Relaxed surfaces of Gd3MgO (Pm-3m)

Miller indices refer to the conventional cell with roughly a = 4.9 Å. A slab's termination, or an adsorbate's site, needn't be the most stable one. Unless it was free, the lattice is the bulk crystal's, which may come from another functional.

A (100) slab (12 Gd, 4 Mg and 4 O atoms, net moment 1.5 μB), relaxed in r2SCAN with the first 10 atoms held:
20
Lattice="4.8764 0 0 0 4.8764 0 0 0 32.6157" pbc="T T F"
Mg 0 0 12.632
Gd 2.438 2.438 12.606
O 2.438 2.438 15.046
Gd 2.438 0 15.094
Gd 0 2.438 15.094
Mg 0 0 17.548
Gd 2.438 2.438 17.522
Gd 2.438 0 20.01
Gd 0 2.438 20.01
O 2.438 2.438 19.962
Gd 2.438 2.438 7.795
Mg 0 0 7.934
O 2.438 2.438 10.101
Gd 2.438 0 10.2
Gd 0 2.438 10.2
Gd 2.438 2.438 22.428
Mg 0 0 22.505
Gd 2.438 0 24.928
Gd 0 2.438 24.928
O 2.438 2.438 24.891

A (100) slab (12 Gd, 4 Mg and 4 O atoms, net moment 0.2 μB), relaxed in r2SCAN with the first 10 atoms held:
20
Lattice="4.8764 0 0 0 4.8764 0 0 0 32.6299" pbc="T T F"
O 2.438 2.438 12.606
Gd 2.438 0 12.654
Gd 0 2.438 12.654
Mg 0 0 15.108
Gd 2.438 2.438 15.082
O 2.438 2.438 17.522
Gd 2.438 0 17.569
Gd 0 2.438 17.569
Mg 0 0 20.024
Gd 2.438 2.438 19.997
O 2.438 2.438 7.627
Gd 2.438 0 7.76
Gd 0 2.438 7.76
Gd 2.438 2.438 10.145
Mg 0 0 10.169
O 2.438 2.438 22.423
Gd 2.438 0 22.505
Gd 0 2.438 22.505
Mg 0 0 24.771
Gd 2.438 2.438 24.861

A (111) slab (24 Gd, 8 Mg and 8 O atoms), relaxed in r2SCAN with the first 20 atoms held:
40
Lattice="6.8963 0 0 0 12.0093 0 0 0 25.2502" pbc="T T F"
Mg 0 0.075 10.528
Gd 3.448 0.053 10.513
Gd 1.724 3.08 10.53
Gd 5.172 3.08 10.53
Gd 0 6.058 10.513
Mg 3.448 6.08 10.528
Gd 1.724 9.085 10.53
Gd 5.172 9.085 10.53
O 3.448 2.051 11.914
O 0 8.056 11.914
Gd 3.448 4.078 13.336
Gd 0 10.082 13.336
Gd 1.724 1.1 13.353
Gd 5.172 1.1 13.353
Mg 0 4.099 13.351
Gd 1.724 7.105 13.353
Gd 5.172 7.105 13.353
Mg 3.448 10.104 13.351
O 0 0.071 14.737
O 3.448 6.076 14.737
Gd 0 2.094 7.586
Gd 3.448 8.098 7.586
Gd 1.699 5.085 7.749
Gd 5.197 5.085 7.749
Gd 1.749 11.09 7.749
Gd 5.148 11.09 7.749
Mg 3.448 2.085 7.765
Mg 0 8.09 7.765
O 0 3.985 9.128
O 3.448 9.989 9.128
Mg 3.448 2.161 16.042
Mg 0 8.166 16.042
Gd 0 2.122 16.211
Gd 3.448 8.127 16.211
Gd 1.762 5.163 16.269
Gd 5.134 5.163 16.269
Gd 1.686 11.168 16.269
Gd 5.21 11.168 16.269
O 0 4.131 17.013
O 3.448 10.136 17.013

A (221) slab (24 Gd, 8 Mg and 8 O atoms, net moment 1.1 μB), relaxed in r2SCAN with the first 13 atoms held:
40
Lattice="6.8963 0 0 3.4481 10.419 0 0 0 28.3796" pbc="T T F"
Gd 1.724 0.623 12.571
Gd 5.172 0.623 12.571
O 6.896 5.788 12.555
Mg 3.448 8.149 13.383
Gd 6.896 8.124 13.374
O 3.448 0.008 14.182
Gd 5.172 5.262 14.198
Gd 8.62 5.262 14.198
Gd 3.448 2.344 15.001
Mg 6.896 2.369 15.01
O 3.448 4.646 15.809
Gd 5.172 9.901 15.825
Gd 8.62 9.901 15.825
Gd 5.11 7.702 7.791
Gd 8.682 7.702 7.791
Gd 3.448 4.637 8.38
Mg 6.896 4.735 8.499
Gd 1.696 1.67 9.245
Gd 5.201 1.67 9.245
O 3.448 6.925 9.341
Mg 6.896 9.283 10.181
Gd 3.448 9.214 10.278
O 6.896 1.122 10.894
Gd 5.177 6.359 10.92
Gd 8.615 6.359 10.92
Mg 3.448 3.463 11.677
Gd 6.896 3.457 11.691
Gd 3.448 6.998 16.6
Mg 6.896 6.991 16.605
Gd 1.752 4.13 17.434
Gd 5.144 4.13 17.434
O 3.448 9.339 17.462
Mg 3.448 1.189 18.178
Gd 6.896 1.273 18.408
O 6.896 3.547 18.794
Gd 5.141 8.681 19.145
Gd 8.652 8.681 19.145
Mg 3.448 5.83 19.741
Gd 6.896 5.582 20.011
O 6.896 7.728 20.063
